Relaxed structures: F-43m BP(110) on R3m RbIO3(11-20)

6 cells of BP(110) on 3 of RbIO3(11-20), with [1-11] along [0001]; the film is strained by −1.1% and −1.4% in the plane and +0.5% along its normal. The learned potential PET-MAD placed the film on the substrate, for up to three pairs of terminations. DFT then relaxed up to 6 Å on each side of the interface, with the rest of the substrate held and the rest of the film rigid, and the same atoms of each slab alone.

The interface (84 B, 18 I, 54 O, 84 P and 18 Rb atoms), relaxed in r2SCAN+rVV10:
258
Lattice="4.4816 6.3239 0 -8.9235 6.3239 0 0 0 56" pbc="T T F"
O -2.193 1.741 7.45
O -6.648 8.065 7.45
O -2.18 8.065 7.45
I -6.596 6.596 8.509
I -2.128 6.596 8.509
I 2.341 6.596 8.509
O -4.798 6.238 8.574
O -0.33 6.238 8.574
O 4.139 6.238 8.574
Rb -4.433 3.224 8.658
Rb 0.035 3.224 8.658
Rb -4.42 9.547 8.658
O -6.828 7.408 10.129
O -2.36 7.408 10.129
O 2.109 7.408 10.129
O -2.305 4.351 10.3
O 2.164 4.351 10.3
O -2.291 10.675 10.3
O -0.349 2.99 11.731
I -2.171 3.216 11.732
Rb -4.486 6.262 11.743
Rb -0.017 6.262 11.743
O -4.804 9.314 11.731
O -0.336 9.314 11.731
I -6.627 9.54 11.732
I -2.158 9.54 11.732
Rb -4.472 12.586 11.743
O -2.319 4.411 13.116
O 2.15 4.411 13.116
O -2.305 10.735 13.116
O -6.78 7.573 13.515
O -2.312 7.573 13.515
O 2.156 7.573 13.515
Rb -4.461 3.163 14.895
Rb 0.007 3.163 14.895
O -4.831 6.191 14.895
O -0.363 6.191 14.895
O 4.106 6.191 14.895
I -6.634 6.403 14.895
I -2.165 6.403 14.895
I 2.303 6.403 14.895
Rb -4.448 9.487 14.895
O -6.78 7.573 16.274
O -2.312 7.573 16.274
O 2.156 7.573 16.274
O -2.319 4.411 16.672
O 2.15 4.411 16.672
O -2.305 10.735 16.672
Rb 0.001 0.001 18.052
O -0.369 3.029 18.052
I -2.172 3.241 18.052
I 2.297 3.241 18.052
Rb -4.454 6.325 18.052
Rb 0.014 6.325 18.052
O -4.825 9.353 18.052
O -0.356 9.353 18.052
I -2.159 9.565 18.052
O -2.319 4.411 19.431
O 2.15 4.411 19.431
O -2.305 10.735 19.431
O -6.78 7.573 19.83
O -2.312 7.573 19.83
O 2.156 7.573 19.83
O -0.334 6.097 21.149
Rb -0.004 3.156 21.185
O -4.747 6.235 21.229
I -2.142 6.376 21.183
O 4.128 6.255 21.252
I -6.55 6.514 21.281
I 2.318 6.459 21.253
Rb -4.346 9.512 21.348
Rb -0.085 9.472 21.45
O -6.64 7.833 22.518
O -2.215 7.535 22.554
O 2.151 7.705 22.55
O -2.282 10.889 23.05
O 2.598 4.891 23.958
Rb 0.135 0.579 24.064
O -1.759 4.096 24.241
Rb 0.017 6.372 24.305
O -4.049 9.382 24.523
Rb -3.759 6.362 24.606
O -1.204 8.966 24.691
I -2.393 10.29 24.782
I -6.046 9.984 25.27
I -2.103 2.664 25.481
O -6.463 6.712 25.564
O 1.146 3.984 26.195
O -4.919 11.316 26.219
O -1.642 6.293 26.46
B -6.701 7.209 26.722
P -4.168 4.224 27.438
B 0.806 4.744 27.402
P -1.149 5.269 27.502
B 3.726 5.644 27.498
P 1.893 6.406 27.482
P -5.501 8.489 27.533
B -2.287 3.692 27.575
P -2.57 9.452 27.577
P -8.248 6.956 27.873
B -3.714 8.021 27.895
B -0.759 9.084 27.929
P -1.863 2.538 29.108
P 1.073 3.63 29.111
B -4.601 5.222 29.105
B 0.035 1.985 29.173
P -6.54 5.754 29.227
B -1.477 6.181 29.203
P -3.358 6.71 29.186
B 1.516 7.274 29.173
P -0.349 7.761 29.195
B -6.008 9.385 29.218
B -3.053 10.44 29.243
P -4.899 10.943 29.201
B -2.268 3.595 30.74
P -4.173 4.144 30.748
P 0.31 0.984 30.844
B 0.722 4.639 30.77
P -1.14 5.165 30.803
B 3.691 5.705 30.799
P 1.837 6.236 30.788
B -3.759 7.794 30.806
P -5.627 8.325 30.806
B -0.768 8.855 30.797
P -2.636 9.373 30.808
B -6.767 6.765 30.853
B -0.063 2.029 32.422
P -1.93 2.552 32.388
P 1.076 3.6 32.395
B -4.503 5.159 32.395
P -6.368 5.689 32.42
B -1.519 6.216 32.405
P -3.385 6.744 32.408
B 1.459 7.272 32.402
P -0.403 7.806 32.407
B -5.986 9.383 32.408
B -3.005 10.431 32.411
P -4.868 10.97 32.402
P 0.321 0.958 34.013
B -2.276 3.586 34.013
P -4.141 4.12 34.013
B 0.705 4.64 34.013
P -1.16 5.174 34.013
B 3.686 5.694 34.013
P 1.821 6.228 34.013
B -6.738 6.748 34.013
B -3.757 7.802 34.013
P -5.622 8.336 34.013
B -0.776 8.856 34.013
P -2.64 9.39 34.013
B -0.045 2.005 35.622
P -1.91 2.539 35.622
P 1.071 3.593 35.622
B -4.507 5.167 35.622
P -6.372 5.701 35.622
B -1.526 6.221 35.622
P -3.391 6.755 35.622
B 1.455 7.275 35.622
P -0.409 7.809 35.622
B -5.988 9.383 35.622
B -3.007 10.437 35.622
P -4.871 10.971 35.622
P 0.321 0.958 37.231
B -2.276 3.586 37.231
P -4.141 4.12 37.231
B 0.705 4.64 37.231
P -1.16 5.174 37.231
B 3.686 5.694 37.231
P 1.821 6.228 37.231
B -6.738 6.748 37.231
B -3.757 7.802 37.231
P -5.622 8.336 37.231
B -0.776 8.856 37.231
P -2.64 9.39 37.231
B -0.045 2.005 38.839
P -1.91 2.539 38.839
P 1.071 3.593 38.839
B -4.507 5.167 38.839
P -6.372 5.701 38.839
B -1.526 6.221 38.839
P -3.391 6.755 38.839
B 1.455 7.275 38.839
P -0.409 7.809 38.839
B -5.988 9.383 38.839
B -3.007 10.437 38.839
P -4.871 10.971 38.839
P 0.321 0.958 40.448
B -2.276 3.586 40.448
P -4.141 4.12 40.448
B 0.705 4.64 40.448
P -1.16 5.174 40.448
B 3.686 5.694 40.448
P 1.821 6.228 40.448
B -6.738 6.748 40.448
B -3.757 7.802 40.448
P -5.622 8.336 40.448
B -0.776 8.856 40.448
P -2.64 9.39 40.448
B -0.045 2.005 42.057
P -1.91 2.539 42.057
P 1.071 3.593 42.057
B -4.507 5.167 42.057
P -6.372 5.701 42.057
B -1.526 6.221 42.057
P -3.391 6.755 42.057
B 1.455 7.275 42.057
P -0.409 7.809 42.057
B -5.988 9.383 42.057
B -3.007 10.437 42.057
P -4.871 10.971 42.057
P 0.321 0.958 43.666
B -2.276 3.586 43.666
P -4.141 4.12 43.666
B 0.705 4.64 43.666
P -1.16 5.174 43.666
B 3.686 5.694 43.666
P 1.821 6.228 43.666
B -6.738 6.748 43.666
B -3.757 7.802 43.666
P -5.622 8.336 43.666
B -0.776 8.856 43.666
P -2.64 9.39 43.666
B -0.048 2.007 45.262
P -1.912 2.542 45.278
P 1.069 3.596 45.278
B -4.51 5.169 45.262
P -6.374 5.704 45.278
B -1.528 6.223 45.262
P -3.393 6.758 45.278
B 1.453 7.277 45.262
P -0.412 7.812 45.278
B -5.99 9.385 45.262
B -3.009 10.439 45.262
P -4.874 10.974 45.278
P 0.326 0.936 46.88
B -2.279 3.584 46.907
P -4.136 4.098 46.88
B 0.703 4.638 46.907
P -1.155 5.152 46.88
B 3.684 5.692 46.907
P 1.826 6.206 46.88
B -6.74 6.746 46.907
B -3.759 7.8 46.907
P -5.617 8.314 46.88
B -0.778 8.854 46.907
P -2.635 9.368 46.88
B -0.132 2.235 48.168
B -4.593 5.397 48.168
B -1.612 6.451 48.168
B 1.369 7.505 48.168
B -6.074 9.613 48.168
B -3.093 10.667 48.168
P -1.936 2.598 48.651
P 1.046 3.652 48.651
P -6.397 5.76 48.651
P -3.416 6.814 48.651
P -0.435 7.868 48.651
P -4.897 11.03 48.651

The strained slab of F-43m BP(110) alone (84 B and 84 P atoms), relaxed in r2SCAN+rVV10:
168
Lattice="4.4816 6.3239 0 -8.9235 6.3239 0 0 0 34.56" pbc="T T F"
P 0.366 1.002 6.654
P -4.096 4.164 6.655
P -1.114 5.219 6.655
P 1.866 6.272 6.655
P -5.577 8.38 6.654
P -2.596 9.433 6.655
B -2.291 3.8 7.147
B 0.691 4.852 7.147
B 3.672 5.906 7.145
B -6.752 6.96 7.146
B -3.772 8.012 7.146
B -0.79 9.067 7.145
B 0.028 1.971 8.417
P -1.83 2.488 8.429
P 1.151 3.541 8.429
B -4.434 5.134 8.417
P -6.292 5.65 8.429
B -1.452 6.188 8.417
P -3.31 6.703 8.43
B 1.529 7.241 8.418
P -0.329 7.758 8.429
B -5.915 9.349 8.416
B -2.934 10.404 8.417
P -4.792 10.919 8.427
P 0.395 0.922 10.032
P -4.067 4.084 10.032
P -1.084 5.14 10.033
P 1.897 6.193 10.033
P -5.548 8.301 10.031
P -2.567 9.355 10.032
B -2.203 3.555 10.054
B 0.779 4.607 10.055
B 3.76 5.66 10.053
B -6.665 6.715 10.054
B -3.685 7.769 10.055
B -0.703 8.823 10.054
B 0.03 1.966 11.648
B -4.433 5.128 11.648
B -1.451 6.183 11.649
B 1.531 7.237 11.649
B -5.913 9.343 11.648
B -2.932 10.398 11.648
P -1.833 2.499 11.651
P 1.147 3.552 11.652
P -6.297 5.66 11.651
P -3.316 6.713 11.652
P -0.333 7.769 11.652
P -4.796 10.93 11.652
P 0.394 0.92 13.257
B -2.203 3.548 13.257
P -4.068 4.082 13.257
B 0.778 4.602 13.257
P -1.087 5.136 13.257
B 3.759 5.656 13.257
P 1.894 6.19 13.257
B -6.665 6.71 13.257
B -3.684 7.764 13.257
P -5.548 8.298 13.257
B -0.703 8.818 13.257
P -2.567 9.352 13.257
B 0.028 1.967 14.866
P -1.837 2.501 14.866
P 1.144 3.555 14.866
B -4.434 5.129 14.866
P -6.299 5.663 14.866
B -1.453 6.183 14.866
P -3.317 6.717 14.866
B 1.528 7.237 14.866
P -0.336 7.771 14.866
B -5.915 9.345 14.866
B -2.933 10.399 14.866
P -4.798 10.933 14.866
P 0.394 0.92 16.475
B -2.203 3.548 16.475
P -4.068 4.082 16.475
B 0.778 4.602 16.475
P -1.087 5.136 16.475
B 3.759 5.656 16.475
P 1.894 6.19 16.475
B -6.665 6.71 16.475
B -3.684 7.764 16.475
P -5.548 8.298 16.475
B -0.703 8.818 16.475
P -2.567 9.352 16.475
B 0.028 1.967 18.084
P -1.837 2.501 18.083
P 1.144 3.555 18.083
B -4.434 5.129 18.084
P -6.299 5.663 18.083
B -1.453 6.183 18.084
P -3.317 6.717 18.083
B 1.528 7.237 18.084
P -0.336 7.771 18.083
B -5.915 9.345 18.084
B -2.933 10.399 18.084
P -4.798 10.933 18.083
P 0.394 0.92 19.692
B -2.203 3.548 19.692
P -4.068 4.082 19.692
B 0.778 4.602 19.692
P -1.087 5.136 19.692
B 3.759 5.656 19.692
P 1.894 6.19 19.692
B -6.665 6.71 19.692
B -3.684 7.764 19.692
P -5.548 8.298 19.692
B -0.703 8.818 19.692
P -2.567 9.352 19.692
B 0.028 1.967 21.301
P -1.837 2.501 21.301
P 1.144 3.555 21.301
B -4.434 5.129 21.301
P -6.299 5.663 21.301
B -1.453 6.183 21.301
P -3.317 6.717 21.301
B 1.528 7.237 21.301
P -0.336 7.771 21.301
B -5.915 9.345 21.301
B -2.933 10.399 21.301
P -4.798 10.933 21.301
P 0.394 0.92 22.91
B -2.203 3.548 22.91
P -4.068 4.082 22.91
B 0.778 4.602 22.91
P -1.087 5.136 22.91
B 3.759 5.656 22.91
P 1.894 6.19 22.91
B -6.665 6.71 22.91
B -3.684 7.764 22.91
P -5.548 8.298 22.91
B -0.703 8.818 22.91
P -2.567 9.352 22.91
B 0.025 1.969 24.506
P -1.839 2.504 24.522
P 1.142 3.558 24.522
B -4.436 5.13 24.506
P -6.301 5.666 24.522
B -1.455 6.184 24.506
P -3.32 6.72 24.522
B 1.526 7.238 24.506
P -0.339 7.774 24.522
B -5.917 9.346 24.506
B -2.936 10.4 24.506
P -4.801 10.936 24.522
P 0.399 0.897 26.125
P -4.063 4.059 26.125
P -1.082 5.113 26.125
P 1.9 6.167 26.125
P -5.543 8.275 26.125
P -2.562 9.329 26.125
B -2.205 3.546 26.151
B 0.776 4.599 26.151
B 3.757 5.653 26.151
B -6.667 6.707 26.151
B -3.686 7.761 26.151
B -0.705 8.815 26.151
B -0.059 2.196 27.412
B -4.52 5.358 27.412
B -1.539 6.412 27.412
B 1.442 7.466 27.412
B -6.001 9.574 27.412
B -3.02 10.628 27.412
P -1.863 2.559 27.895
P 1.119 3.613 27.895
P -6.324 5.721 27.895
P -3.343 6.775 27.895
P -0.362 7.829 27.895
P -4.824 10.991 27.895
